Relaxed point defects in Y4Al2O9 (P21/c)

Each is one defect in a periodic cell, named by the atoms that it adds and removes. Nearby atoms may have rearranged, and its site needn't be the most stable one. Unless it was free, the lattice is the bulk crystal's, which may come from another functional.

Co in place of one Al atom (Al15CoO72Y32, atomic moments summing to 3.8 μB), relaxed in r2SCAN:
120
Lattice="-3.8337 0 -10.5588 7.373 -10.4701 0.0005 -7.373 -10.4701 -0.0005" pbc="T T T"
O -4.41 -2.783 -10.36
O -4.443 -13.256 -10.348
O -1.292 -13.282 -10.161
O -8.627 -13.232 -10.057
Y -6.557 -11.792 -9.905
Y 0.809 -11.795 -9.897
Y -2.939 -11.742 -9.666
Y -2.949 -1.239 -9.636
O -8.378 -10.528 -9.422
O -1.007 -10.548 -9.421
O -4.78 -10.405 -9.427
O 2.584 -10.401 -9.431
Al -6.785 -7.092 -9.354
Al 0.588 -7.101 -9.353
O -8.422 -7.728 -9.337
O -1.049 -7.738 -9.336
Al -2.688 -17.59 -9.214
Al -2.683 -7.115 -9.215
O -2.797 -5.407 -8.954
O -2.816 -15.887 -8.935
O -6.648 -15.908 -8.834
O -6.636 -5.428 -8.848
Y -4.687 -14.704 -8.506
Y -4.68 -4.231 -8.516
Y -1.082 -14.554 -8.298
Y -1.074 -4.092 -8.245
O -6.349 -13.207 -8.107
O 1.029 -13.206 -8.123
O -3.172 -13.228 -7.892
O -6.264 -7.998 -7.949
O 1.109 -8.003 -7.949
O -3.177 -2.758 -7.878
O -3.083 -18.447 -7.727
O -3.085 -7.967 -7.728
Y -8.348 -9.315 -7.547
Y -0.979 -9.324 -7.548
Y -4.746 -9.471 -7.32
Y 2.625 -9.471 -7.316
O -2.793 -10.664 -6.977
O 4.584 -10.665 -6.984
O 0.753 -10.653 -6.91
O -6.62 -10.65 -6.887
Al -6.745 -12.356 -6.618
Al 0.628 -12.355 -6.634
O -1.008 -12.971 -6.521
Al -2.645 -12.333 -6.484
O -1.011 -2.502 -6.491
Al -2.646 -1.86 -6.474
O -1.057 -15.78 -6.429
O -4.65 -15.653 -6.404
O -1.065 -5.319 -6.404
O -4.649 -5.172 -6.413
Y -6.5 -6.496 -6.178
Y 0.872 -6.508 -6.175
Y -2.873 -17.034 -5.946
Y -2.886 -6.572 -5.928
O -0.764 -18.518 -5.683
O -0.78 -8.053 -5.686
O -4.989 -8.002 -5.489
O 2.372 -8.021 -5.485
O -6.21 -12.945 -5.071
O 1.161 -12.929 -5.08
O -3.043 -12.909 -4.884
O -3.06 -2.418 -4.872
Y -0.953 -14.365 -4.633
Y -0.95 -3.908 -4.612
Y -4.691 -14.456 -4.357
Y 2.671 -14.437 -4.391
O 0.822 -15.765 -4.151
O -2.748 -15.644 -4.152
O 0.806 -5.312 -4.163
Al -1.181 -19.084 -4.084
O -2.82 -18.452 -4.068
Al -1.193 -8.628 -4.088
O -2.823 -7.973 -4.053
O -2.777 -5.162 -4.135
Al -4.463 -8.58 -3.935
Al 2.917 -8.599 -3.938
O -4.599 -10.281 -3.668
O 2.787 -10.302 -3.666
O -8.414 -10.277 -3.577
O -1.038 -10.296 -3.605
Y -6.459 -11.468 -3.244
Y 0.91 -11.476 -3.235
Y -2.87 -11.627 -3.013
Y 4.516 -11.623 -3.009
O -0.735 -12.985 -2.833
O -0.745 -2.497 -2.832
O -0.663 -18.179 -2.675
O -4.897 -12.906 -2.675
O -0.671 -7.738 -2.674
O 2.443 -12.946 -2.612
O 2.519 -7.752 -2.448
O -4.859 -7.723 -2.448
Y -2.725 -16.882 -2.293
Y -2.76 -6.39 -2.266
Y 0.825 -6.272 -2.077
Y 0.851 -16.697 -2.045
O 2.782 -5.074 -1.871
O 2.809 -15.512 -1.696
O -1.034 -15.528 -1.606
O -1.019 -5.055 -1.636
Al -1.156 -13.821 -1.342
Al -1.138 -3.352 -1.345
Al 2.96 -13.844 -1.203
O 4.598 -13.206 -1.212
O -2.766 -13.126 -1.227
Co -4.494 -13.894 -1.137
O -6.429 -10.535 -1.123
O 0.945 -10.534 -1.128
O -2.835 -10.365 -1.145
O 4.538 -10.393 -1.138
Y -0.902 -19.673 -0.898
Y -0.903 -9.202 -0.882
Y -4.656 -9.132 -0.661
Y 2.717 -9.141 -0.659
O -2.533 -7.642 -0.398
O 4.833 -7.648 -0.402
O 0.607 -18.163 -0.207
O 0.611 -7.689 -0.208

Co in place of one Al atom (Al15CoO72Y32, charge +2), loosely relaxed in r2SCAN:
120
Lattice="-3.8337 0 -10.5588 7.373 -10.4701 0.0005 -7.373 -10.4701 -0.0005" pbc="T T T"
O -4.54 -13.181 -10.357
O -4.432 -2.77 -10.351
O -8.679 -13.305 -10.22
O -1.317 -13.287 -10.162
Y 0.801 -11.804 -9.895
Y -6.479 -11.713 -9.794
Y -2.92 -11.719 -9.661
Y -3.007 -1.209 -9.607
O -8.393 -10.589 -9.439
O -1.001 -10.542 -9.44
O -4.755 -10.367 -9.426
O 2.574 -10.391 -9.422
O -1.047 -7.75 -9.361
Al -6.785 -7.104 -9.364
Al 0.586 -7.109 -9.358
O -8.417 -7.765 -9.345
Al -2.679 -17.604 -9.224
Al -2.675 -7.116 -9.226
O -2.814 -15.896 -8.965
O -2.787 -5.409 -8.953
O -6.64 -5.436 -8.86
O -6.651 -15.921 -8.826
Y -4.69 -14.723 -8.551
Y -4.677 -4.243 -8.516
Y -1.082 -14.574 -8.31
Y -1.073 -4.127 -8.208
O -6.395 -13.253 -8.103
O 1.05 -13.206 -8.108
O -6.262 -7.996 -7.95
O -3.215 -13.228 -7.9
O 1.104 -8.006 -7.946
O -3.085 -2.791 -7.917
O -3.08 -18.45 -7.728
O -3.079 -7.959 -7.733
Y -8.348 -9.323 -7.57
Y -0.978 -9.32 -7.56
Y -4.73 -9.45 -7.321
Y 2.614 -9.468 -7.3
O -6.609 -10.685 -7.026
O -2.785 -10.664 -7.006
O 4.57 -10.696 -7.047
O 0.747 -10.654 -6.894
Al -6.744 -12.361 -6.616
Al 0.612 -12.358 -6.626
O -1.024 -12.988 -6.545
Al -2.651 -12.328 -6.507
Al -2.631 -1.873 -6.483
O -1.07 -15.785 -6.417
O -4.642 -15.654 -6.444
O -1.055 -5.319 -6.39
O -4.652 -5.172 -6.412
O -0.995 -2.513 -6.416
Y -6.501 -6.501 -6.184
Y 0.869 -6.528 -6.191
Y -2.854 -17.065 -5.948
Y -2.894 -6.58 -5.933
O -0.769 -18.529 -5.702
O -0.781 -8.039 -5.695
O -4.999 -8.025 -5.479
O 2.376 -8.007 -5.471
O 1.102 -12.938 -5.053
O -6.147 -12.851 -5.049
O -3.052 -12.868 -4.887
O -3.113 -2.39 -4.886
Y -4.675 -14.449 -4.575
Y -0.943 -14.365 -4.645
Y -0.961 -3.934 -4.57
Y 2.655 -14.435 -4.396
Al -1.167 -19.088 -4.099
O -2.804 -18.462 -4.075
O 0.807 -15.765 -4.146
O -2.797 -15.625 -4.113
Al -1.183 -8.607 -4.099
O 0.869 -5.27 -4.14
O -2.784 -5.161 -4.141
O -2.822 -7.984 -4.046
Al -4.461 -8.596 -3.926
Al 2.914 -8.539 -3.909
O -8.397 -10.284 -3.611
O -4.6 -10.299 -3.607
O -1.036 -10.276 -3.612
O 2.757 -10.224 -3.546
Y 0.911 -11.465 -3.226
Y -6.524 -11.427 -3.233
Y -2.797 -11.554 -3.062
Y 4.493 -11.616 -3.006
O -0.814 -12.951 -2.808
O -0.751 -2.48 -2.827
O -0.666 -18.18 -2.681
O -0.642 -7.724 -2.689
O -4.94 -13.036 -2.574
O 2.425 -12.94 -2.612
O -4.853 -7.736 -2.442
O 2.581 -7.611 -2.432
Y -2.631 -16.929 -2.297
Y -2.784 -6.385 -2.265
Y 0.789 -6.262 -2.061
Y 0.882 -16.709 -2.038
O 2.808 -15.509 -1.704
O -1.03 -5.034 -1.67
O -1.002 -15.533 -1.573
O 2.859 -5.035 -1.489
Al -1.147 -13.839 -1.34
Al -1.155 -3.336 -1.339
Co -4.438 -13.869 -1.19
Al 2.949 -13.842 -1.204
O -2.846 -13.216 -1.227
O 4.582 -13.195 -1.219
O -6.438 -10.565 -1.127
O 0.941 -10.531 -1.126
O -2.799 -10.436 -1.126
O 4.557 -10.394 -1.139
Y -0.901 -19.673 -0.873
Y -0.89 -9.192 -0.882
Y -4.648 -9.166 -0.673
Y 2.729 -9.148 -0.687
O -2.541 -7.662 -0.414
O 4.859 -7.65 -0.4
O 0.628 -18.186 -0.219
O 0.607 -7.67 -0.225

Co in place of one Al atom (Al15CoO72Y32, charge +4, atomic moments summing to 1.8 μB), loosely relaxed in r2SCAN:
120
Lattice="-3.8337 0 -10.5588 7.373 -10.4701 0.0005 -7.373 -10.4701 -0.0005" pbc="T T T"
O -8.822 -13.399 -10.26
O -4.55 -13.158 -10.341
O -4.444 -2.772 -10.343
O -1.323 -13.292 -10.153
Y 0.798 -11.784 -9.882
Y -6.438 -11.661 -9.73
Y -2.91 -11.718 -9.636
Y -3.009 -1.2 -9.585
O -8.399 -10.608 -9.457
O -0.998 -10.541 -9.446
O 2.571 -10.389 -9.429
O -4.717 -10.331 -9.428
O -8.416 -7.779 -9.371
O -1.044 -7.759 -9.375
Al -6.784 -7.107 -9.37
Al 0.591 -7.12 -9.362
Al -2.676 -17.611 -9.23
Al -2.672 -7.129 -9.231
O -2.812 -15.902 -8.975
O -2.799 -5.426 -8.926
O -6.652 -15.94 -8.808
O -6.642 -5.445 -8.84
Y -4.703 -14.734 -8.56
Y -4.686 -4.246 -8.506
Y -1.086 -14.584 -8.302
Y -1.067 -4.141 -8.201
O -6.427 -13.283 -8.114
O 1.047 -13.211 -8.106
O -6.275 -8.007 -7.956
O -3.224 -13.242 -7.886
O 1.101 -8.023 -7.949
O -3.074 -2.81 -7.917
O -3.07 -18.453 -7.733
O -3.071 -7.962 -7.731
Y -8.353 -9.331 -7.583
Y -0.982 -9.312 -7.562
Y 2.626 -9.465 -7.305
Y -4.722 -9.445 -7.312
O -6.596 -10.723 -7.138
O 4.57 -10.71 -7.086
O -2.783 -10.673 -7.036
O 0.751 -10.669 -6.923
Al -6.747 -12.373 -6.626
Al 0.61 -12.369 -6.623
O -4.635 -15.66 -6.454
O -1.027 -12.993 -6.535
Al -2.654 -12.328 -6.503
Al -2.635 -1.877 -6.488
O -1.072 -15.792 -6.41
O -1.06 -5.322 -6.383
O -4.657 -5.172 -6.399
O -0.999 -2.516 -6.387
Y -6.514 -6.519 -6.192
Y 0.869 -6.527 -6.209
Y -2.855 -17.07 -5.947
Y -2.893 -6.586 -5.929
O -0.763 -18.551 -5.713
O -0.772 -8.047 -5.7
O -5.002 -8.033 -5.478
O 2.377 -8.015 -5.479
O -6.129 -12.824 -5.057
O 1.101 -12.929 -5.043
O -3.05 -12.851 -4.875
O -3.142 -2.367 -4.89
Y -4.665 -14.447 -4.591
Y -0.965 -14.364 -4.633
Y -0.948 -3.95 -4.552
Y 2.664 -14.425 -4.375
O 0.805 -15.754 -4.158
O 0.881 -5.262 -4.151
Al -1.162 -19.083 -4.102
O -2.8 -18.461 -4.08
O -2.799 -15.618 -4.117
Al -1.177 -8.6 -4.1
O -2.819 -7.98 -4.051
O -2.787 -5.149 -4.146
Al -4.46 -8.588 -3.92
Al 2.915 -8.525 -3.908
O -8.391 -10.269 -3.582
O -4.595 -10.286 -3.558
O -1.032 -10.267 -3.601
O 2.745 -10.202 -3.502
Y 0.902 -11.46 -3.211
Y -6.523 -11.425 -3.229
Y 4.493 -11.6 -3.006
Y -2.782 -11.541 -3.047
O -0.83 -12.944 -2.792
O -0.761 -2.466 -2.829
O -0.659 -18.16 -2.691
O -0.634 -7.71 -2.697
O -4.954 -13.067 -2.571
O 2.434 -12.924 -2.603
O -4.844 -7.72 -2.438
O 2.592 -7.59 -2.433
Y -2.622 -16.919 -2.303
Y -2.784 -6.385 -2.27
Y 0.799 -6.252 -2.07
Y 0.889 -16.702 -2.03
O 2.809 -15.494 -1.726
O -1.026 -5.018 -1.704
O -0.995 -15.52 -1.569
O 2.867 -5.033 -1.5
Al -1.148 -13.83 -1.321
Al -1.154 -3.329 -1.343
Co -4.441 -13.874 -1.19
Al 2.946 -13.838 -1.197
O -2.865 -13.217 -1.173
O 4.582 -13.192 -1.202
O -6.439 -10.57 -1.117
O 0.945 -10.528 -1.111
O -2.778 -10.441 -1.105
O 4.557 -10.392 -1.135
Y -0.901 -19.678 -0.899
Y -0.89 -9.178 -0.899
Y -4.639 -9.196 -0.706
Y 2.737 -9.14 -0.708
O -2.525 -7.649 -0.42
O 4.876 -7.65 -0.405
O 0.625 -18.185 -0.226
O 0.61 -7.658 -0.236

Co in place of one Al atom (Al15CoO72Y32, charge -2, atomic moments summing to 2.1 μB), loosely relaxed in r2SCAN:
120
Lattice="-3.8337 0 -10.5588 7.373 -10.4701 0.0005 -7.373 -10.4701 -0.0005" pbc="T T T"
O -4.463 -13.26 -10.355
O -4.431 -2.775 -10.335
O -8.66 -13.286 -10.165
O -1.319 -13.31 -10.139
Y -6.548 -11.813 -9.92
Y 0.865 -11.774 -9.822
Y -2.944 -11.741 -9.66
Y -2.917 -1.252 -9.654
O -1.009 -10.569 -9.489
O -1.079 -7.746 -9.484
O -8.354 -10.545 -9.409
O -4.818 -10.422 -9.403
O 2.664 -10.398 -9.396
Al -6.767 -7.095 -9.359
Al 0.553 -7.106 -9.404
O -8.396 -7.729 -9.275
Al -2.655 -17.577 -9.198
Al -2.691 -7.119 -9.241
O -2.825 -15.877 -8.957
O -6.631 -5.43 -8.87
O -2.783 -5.415 -8.899
O -6.672 -15.919 -8.821
Y -4.69 -14.714 -8.5
Y -4.679 -4.253 -8.517
Y -1.089 -14.572 -8.278
Y -1.086 -4.07 -8.28
O 1.013 -13.272 -8.096
O -6.351 -13.196 -8.107
O -6.214 -7.981 -7.957
O 1.035 -8.027 -7.998
O -3.162 -13.25 -7.885
O -3.175 -2.754 -7.871
O -3.073 -18.449 -7.741
O -3.038 -7.98 -7.736
Y -0.974 -9.296 -7.643
Y -8.355 -9.316 -7.531
Y -4.732 -9.468 -7.323
Y 2.617 -9.439 -7.285
O 0.727 -10.697 -7.104
O -2.786 -10.686 -7.035
O 4.593 -10.658 -6.988
O -6.605 -10.64 -6.867
Al 0.62 -12.359 -6.643
Al -6.748 -12.346 -6.615
O -1.009 -12.978 -6.472
Al -2.645 -12.339 -6.485
O -1.013 -2.484 -6.503
Al -2.646 -1.844 -6.468
O -1.065 -15.794 -6.411
O -4.681 -15.585 -6.407
O -1.085 -5.279 -6.412
O -4.656 -5.173 -6.421
Y -6.513 -6.503 -6.168
Y 0.866 -6.479 -6.224
Y -2.876 -6.561 -5.951
Y -2.936 -17.103 -5.861
O -0.766 -18.537 -5.685
O -0.764 -8.047 -5.729
O 2.451 -7.875 -5.676
O -4.977 -7.992 -5.499
O -6.233 -12.93 -5.059
O 1.231 -12.838 -5.098
O -3.086 -12.887 -4.889
O -3.056 -2.383 -4.856
Y -0.987 -14.404 -4.599
Y -0.948 -3.898 -4.609
Y 2.658 -14.407 -4.403
Y -4.726 -14.451 -4.347
O 0.832 -15.756 -4.167
O 0.784 -5.295 -4.175
Al -1.225 -19.088 -4.074
O -2.794 -15.596 -4.14
Co 2.565 -8.808 -4.097
Al -1.141 -8.621 -4.114
O -2.792 -7.973 -4.101
O -2.788 -5.141 -4.142
O -2.809 -18.37 -4.017
Al -4.429 -8.583 -3.958
O -8.427 -10.313 -3.655
O -4.581 -10.288 -3.731
O -1.082 -10.297 -3.631
Y -6.46 -11.435 -3.247
Y 0.94 -11.415 -3.235
Y -2.852 -11.612 -3.032
Y 4.574 -11.624 -2.95
O 2.839 -10.322 -2.986
O -0.758 -12.952 -2.853
O -0.719 -2.509 -2.799
O -0.559 -18.265 -2.677
O -0.692 -7.728 -2.67
O 2.377 -13.047 -2.598
O -4.926 -12.869 -2.617
O -4.816 -7.743 -2.468
Y -2.844 -16.925 -2.303
Y -2.742 -6.394 -2.279
O 2.564 -7.621 -2.214
Y 0.857 -16.716 -2.06
Y 0.867 -6.28 -2.053
O 2.756 -4.953 -1.814
O -1.001 -15.52 -1.684
O 2.831 -15.569 -1.62
O -1.038 -5.059 -1.606
Al -1.142 -13.826 -1.369
Al -1.153 -3.36 -1.32
Al 2.95 -13.882 -1.175
Al -4.427 -13.803 -1.23
O -2.779 -13.209 -1.234
O 4.582 -13.217 -1.192
O 0.834 -10.569 -1.081
O -6.388 -10.528 -1.128
O -2.847 -10.397 -1.147
O 4.733 -10.45 -1.048
Y 2.774 -9.313 -0.899
Y -0.925 -9.188 -0.872
Y -0.837 -19.64 -0.847
Y -4.637 -9.104 -0.639
O -2.613 -7.674 -0.416
O 4.975 -7.602 -0.399
O 0.713 -18.154 -0.212
O 0.378 -7.583 -0.149

Co in place of one Al atom (Al15CoO72Y32, charge -4, atomic moments summing to 2 μB), loosely relaxed in r2SCAN:
120
Lattice="-3.8337 0 -10.5588 7.373 -10.4701 0.0005 -7.373 -10.4701 -0.0005" pbc="T T T"
O -4.482 -13.286 -10.337
O -4.429 -2.773 -10.349
O -8.657 -13.291 -10.156
O -1.335 -13.321 -10.142
Y -6.566 -11.848 -9.908
Y 0.845 -11.75 -9.853
Y -2.924 -1.264 -9.669
Y -2.966 -11.755 -9.643
O -1.03 -10.583 -9.51
O -1.023 -7.739 -9.467
O -8.373 -10.555 -9.392
O -4.85 -10.454 -9.397
O 2.66 -10.4 -9.421
Al 0.595 -7.068 -9.399
O -8.39 -7.727 -9.25
Al -6.763 -7.103 -9.347
Al -2.663 -7.149 -9.301
Al -2.647 -17.575 -9.202
O -2.831 -15.88 -8.964
O -6.679 -15.83 -9.026
O -2.796 -5.438 -8.984
O -6.633 -5.426 -8.911
Y -4.676 -4.265 -8.533
Y -4.725 -14.759 -8.446
Y -1.089 -14.579 -8.281
Y -1.061 -4.136 -8.283
O 1.008 -13.264 -8.125
O -6.345 -13.207 -8.082
O 1.078 -7.954 -7.963
O -3.17 -13.292 -7.868
O -6.21 -7.97 -7.938
O -3.185 -2.767 -7.883
O -3.048 -18.456 -7.756
O -3.07 -7.987 -7.799
Y -0.981 -9.279 -7.682
Y -8.362 -9.32 -7.528
Y -4.728 -9.47 -7.346
Y 2.639 -9.412 -7.323
O -2.799 -10.711 -7.089
O 0.74 -10.683 -7.123
O 4.583 -10.666 -6.988
O -6.613 -10.639 -6.875
Al 0.623 -12.351 -6.669
Al -6.754 -12.342 -6.609
O -1.008 -12.968 -6.484
Al -2.652 -12.347 -6.494
O -1.017 -2.49 -6.514
Al -2.651 -1.855 -6.487
O -1.032 -15.795 -6.416
O -4.705 -15.638 -6.358
O -1.04 -5.314 -6.414
O -4.662 -5.169 -6.444
Y -6.485 -6.507 -6.149
Y 0.886 -6.675 -5.929
Y -2.819 -6.644 -5.923
Y -2.951 -17.135 -5.817
O -0.919 -8.083 -5.823
O -0.738 -18.557 -5.686
O 2.612 -7.993 -5.674
O -4.935 -8.001 -5.496
O -6.225 -12.892 -5.053
O 1.235 -12.818 -5.122
O -3.096 -12.857 -4.891
O -3.065 -2.375 -4.877
Y -0.971 -14.398 -4.598
Y -0.965 -3.892 -4.618
Y 2.671 -14.395 -4.42
Y -4.734 -14.437 -4.318
O 0.851 -15.755 -4.172
O -2.798 -5.128 -4.155
Al -1.204 -19.079 -4.067
O -2.775 -15.547 -4.143
O -2.716 -7.956 -4.105
O 0.755 -5.195 -4.132
O -2.728 -18.277 -3.959
Al -4.334 -8.579 -3.956
Al -0.77 -8.582 -4.045
Co 1.978 -8.578 -3.879
O -8.456 -10.319 -3.692
O -4.581 -10.277 -3.727
O -1.156 -10.238 -3.419
Y -6.479 -11.416 -3.249
Y 0.895 -11.353 -3.243
O 2.81 -10.275 -3.094
Y -2.862 -11.601 -3.018
Y 4.506 -11.583 -2.969
O -0.764 -12.953 -2.862
O -0.74 -2.486 -2.813
O -0.424 -18.335 -2.692
O 2.398 -13.008 -2.622
O -4.949 -12.835 -2.594
O -4.772 -7.747 -2.46
O -0.916 -7.648 -2.495
Y -2.834 -16.874 -2.275
Y -2.735 -6.412 -2.286
Y 0.859 -6.392 -2.164
Y 0.893 -16.723 -2.066
O 2.682 -7.559 -2.113
O 2.744 -4.921 -1.886
O -0.949 -15.508 -1.726
O 2.802 -15.539 -1.629
O -1.029 -5.048 -1.611
Al -1.132 -13.825 -1.37
Al -1.155 -3.353 -1.339
Al 2.939 -13.856 -1.191
Al -4.442 -13.803 -1.23
O -2.782 -13.234 -1.241
O 4.576 -13.2 -1.181
O 0.803 -10.678 -1.072
O -6.392 -10.533 -1.125
O -2.906 -10.443 -1.104
O 4.696 -10.412 -1.068
Y -0.848 -19.636 -0.856
Y 2.663 -9.333 -0.947
Y -0.962 -9.248 -0.947
Y -4.636 -9.104 -0.625
O -2.62 -7.717 -0.379
O 5.095 -7.54 -0.368
O 0.746 -18.167 -0.215
O 0.515 -7.773 -0.209

Co in place of one Al atom (Al15CoO72Y32, charge -3, atomic moments summing to 1.4 μB), loosely relaxed in r2SCAN:
120
Lattice="-3.8337 0 -10.5588 7.373 -10.4701 0.0005 -7.373 -10.4701 -0.0005" pbc="T T T"
O -4.434 -2.784 -10.351
O -4.475 -13.277 -10.34
O -8.657 -13.296 -10.167
O -1.332 -13.325 -10.146
Y -6.558 -11.841 -9.916
Y 0.864 -11.789 -9.855
Y -2.917 -1.268 -9.676
Y -2.961 -11.758 -9.637
O -1.011 -10.602 -9.483
O -1.051 -7.758 -9.472
O -8.364 -10.555 -9.409
O -4.839 -10.442 -9.397
O 2.658 -10.414 -9.431
Al -6.769 -7.101 -9.351
Al 0.571 -7.078 -9.404
O -8.396 -7.731 -9.27
Al -2.676 -7.14 -9.271
Al -2.652 -17.572 -9.218
O -2.833 -15.874 -8.983
O -6.684 -15.838 -9.037
O -6.636 -5.432 -8.879
O -2.789 -5.436 -8.921
Y -4.723 -14.757 -8.466
Y -4.68 -4.26 -8.526
Y -1.097 -14.578 -8.274
Y -1.054 -4.123 -8.288
O 1.009 -13.261 -8.11
O -6.339 -13.203 -8.093
O 1.05 -7.956 -7.964
O -3.166 -13.29 -7.869
O -6.224 -7.983 -7.946
O -3.19 -2.762 -7.888
O -3.063 -18.445 -7.769
O -3.057 -7.993 -7.766
Y -0.975 -9.288 -7.666
Y -8.369 -9.319 -7.537
Y 2.634 -9.425 -7.361
Y -4.736 -9.473 -7.331
O -2.8 -10.71 -7.069
O 0.744 -10.673 -7.081
O 4.583 -10.664 -6.997
O -6.619 -10.637 -6.87
Al 0.625 -12.347 -6.653
Al -6.751 -12.344 -6.617
O -1.003 -12.971 -6.47
Al -2.649 -12.352 -6.485
O -1.018 -2.489 -6.528
Al -2.654 -1.853 -6.491
O -1.065 -15.797 -6.416
O -4.71 -15.652 -6.37
O -1.043 -5.32 -6.42
O -4.656 -5.176 -6.436
Y -6.512 -6.496 -6.167
Y -2.85 -6.591 -5.959
Y 0.895 -6.641 -5.94
Y -2.958 -17.14 -5.835
O -0.861 -8.087 -5.769
O -0.792 -18.537 -5.683
O 2.563 -8.026 -5.705
O -4.978 -7.996 -5.502
O -6.226 -12.908 -5.063
O 1.255 -12.806 -5.111
O -3.092 -12.882 -4.886
O -3.058 -2.383 -4.877
Y -0.984 -14.408 -4.593
Y -0.971 -3.876 -4.633
Y 2.66 -14.401 -4.411
Y -4.735 -14.456 -4.32
O 0.839 -15.753 -4.178
O -2.798 -5.143 -4.161
Al -1.246 -19.086 -4.07
O -2.773 -15.584 -4.144
Al -1.053 -8.596 -4.078
O -2.77 -7.976 -4.12
O 0.726 -5.189 -4.129
O -2.82 -18.36 -3.959
Al -4.401 -8.581 -3.965
Co 2.371 -8.321 -3.869
O -8.448 -10.313 -3.668
O -4.581 -10.284 -3.735
O -1.103 -10.272 -3.547
Y -6.476 -11.432 -3.258
Y 0.931 -11.372 -3.237
O 2.814 -10.266 -3.052
Y -2.855 -11.611 -3.027
Y 4.513 -11.588 -2.972
O -0.749 -12.946 -2.855
O -0.734 -2.5 -2.814
O -0.518 -18.282 -2.697
O 2.393 -13.004 -2.615
O -4.934 -12.843 -2.607
O -0.847 -7.686 -2.573
O -4.799 -7.744 -2.471
Y -2.832 -16.891 -2.273
Y -2.739 -6.4 -2.282
Y 0.873 -16.718 -2.072
Y 0.872 -6.348 -2.141
O 2.647 -7.582 -2.019
O 2.75 -4.926 -1.89
O -0.972 -15.507 -1.72
O 2.808 -15.541 -1.658
O -1.036 -5.066 -1.601
Al -1.129 -13.821 -1.369
Al -1.155 -3.366 -1.343
Al 2.94 -13.863 -1.193
Al -4.431 -13.804 -1.238
O -2.777 -13.222 -1.246
O 4.577 -13.219 -1.192
O 0.812 -10.627 -1.073
O -6.384 -10.534 -1.137
O -2.872 -10.422 -1.129
O 4.714 -10.444 -1.062
Y -0.842 -19.647 -0.869
Y 2.726 -9.378 -0.9
Y -0.946 -9.214 -0.883
Y -4.637 -9.104 -0.638
O -2.623 -7.691 -0.399
O 5.063 -7.578 -0.369
O 0.734 -18.168 -0.231
O 0.422 -7.669 -0.17

Co in place of one Al atom (Al15CoO72Y32, charge -1, atomic moments summing to 2.9 μB), relaxed in r2SCAN:
120
Lattice="-3.8337 0 -10.5588 7.373 -10.4701 0.0005 -7.373 -10.4701 -0.0005" pbc="T T T"
O -4.417 -2.787 -10.362
O -4.393 -13.297 -10.345
O -1.28 -13.28 -10.16
O -8.577 -13.159 -9.953
Y -6.613 -11.822 -9.919
Y 0.819 -11.796 -9.901
Y -2.947 -11.751 -9.67
Y -2.911 -1.266 -9.673
O -1.006 -10.551 -9.412
O -8.391 -10.483 -9.415
O -4.773 -10.406 -9.422
O 2.587 -10.406 -9.432
Al -6.783 -7.086 -9.352
Al 0.59 -7.101 -9.355
O -8.422 -7.707 -9.336
O -1.05 -7.732 -9.332
Al -2.687 -17.582 -9.212
Al -2.687 -7.115 -9.215
O -2.806 -5.406 -8.959
O -2.809 -15.883 -8.927
O -6.637 -15.911 -8.836
O -6.631 -5.424 -8.847
Y -4.68 -14.703 -8.494
Y -4.681 -4.226 -8.516
Y -1.081 -14.546 -8.296
Y -1.069 -4.082 -8.28
O -6.305 -13.199 -8.092
O 1.019 -13.207 -8.124
O 1.109 -8.01 -7.956
O -3.154 -13.228 -7.885
O -6.264 -7.995 -7.949
O -3.222 -2.732 -7.866
O -3.083 -18.446 -7.731
O -3.087 -7.968 -7.728
Y -8.351 -9.308 -7.539
Y -0.977 -9.321 -7.542
Y -4.748 -9.475 -7.325
Y 2.63 -9.473 -7.326
O -2.793 -10.662 -6.959
O 0.756 -10.652 -6.909
O -6.623 -10.647 -6.865
O 4.591 -10.644 -6.939
Al -6.743 -12.359 -6.616
Al 0.632 -12.354 -6.633
O -1.003 -12.964 -6.509
Al -2.644 -12.334 -6.469
O -1.016 -2.496 -6.523
Al -2.649 -1.85 -6.475
O -1.049 -15.776 -6.435
O -4.647 -15.666 -6.398
O -1.072 -5.321 -6.415
O -4.647 -5.173 -6.411
Y -6.501 -6.496 -6.177
Y 0.872 -6.503 -6.18
Y -2.876 -17.029 -5.945
Y -2.878 -6.573 -5.932
O -0.769 -18.51 -5.675
O -0.778 -8.059 -5.681
O -4.991 -7.995 -5.49
O 2.372 -8.028 -5.49
O -6.238 -12.975 -5.071
O 1.18 -12.927 -5.087
O -3.039 -12.923 -4.876
O -3.047 -2.428 -4.874
Y -0.955 -14.364 -4.627
Y -0.944 -3.901 -4.634
Y 2.675 -14.438 -4.388
Y -4.699 -14.474 -4.278
O 0.829 -15.769 -4.154
O -2.724 -15.649 -4.171
O 0.774 -5.328 -4.183
Al -1.188 -19.081 -4.078
O -2.827 -18.447 -4.058
Al -1.194 -8.633 -4.08
O -2.823 -7.972 -4.059
O -2.777 -5.164 -4.139
Al -4.464 -8.574 -3.937
Al 2.916 -8.615 -3.945
O -4.601 -10.271 -3.682
O 2.794 -10.322 -3.693
O -8.431 -10.277 -3.578
O -1.035 -10.298 -3.593
Y -6.446 -11.474 -3.255
Y 0.908 -11.48 -3.235
Y -2.899 -11.654 -2.981
Y 4.523 -11.629 -3.014
O -0.713 -13 -2.838
O -0.747 -2.502 -2.836
O -0.646 -18.19 -2.675
O -4.9 -12.868 -2.707
O -0.684 -7.737 -2.667
O 2.446 -12.95 -2.613
O -4.856 -7.713 -2.451
O 2.492 -7.803 -2.448
Y -2.769 -16.85 -2.292
Y -2.749 -6.391 -2.27
Y 0.842 -6.264 -2.085
Y 0.841 -16.69 -2.045
O 2.763 -5.114 -2.014
O 2.811 -15.513 -1.694
O -1.045 -15.529 -1.618
O -1.018 -5.063 -1.625
Al -1.135 -3.359 -1.35
Al -1.159 -13.817 -1.338
Al 2.964 -13.845 -1.202
O 4.602 -13.208 -1.216
O -2.74 -13.101 -1.202
Co -4.535 -13.905 -1.138
O -6.431 -10.522 -1.133
O 0.947 -10.541 -1.128
O 4.536 -10.395 -1.139
O -2.852 -10.342 -1.143
Y -0.903 -19.67 -0.897
Y -0.91 -9.211 -0.879
Y -4.659 -9.119 -0.656
Y 2.713 -9.143 -0.652
O -2.53 -7.634 -0.395
O 4.823 -7.646 -0.408
O 0.599 -18.152 -0.202
O 0.613 -7.698 -0.205
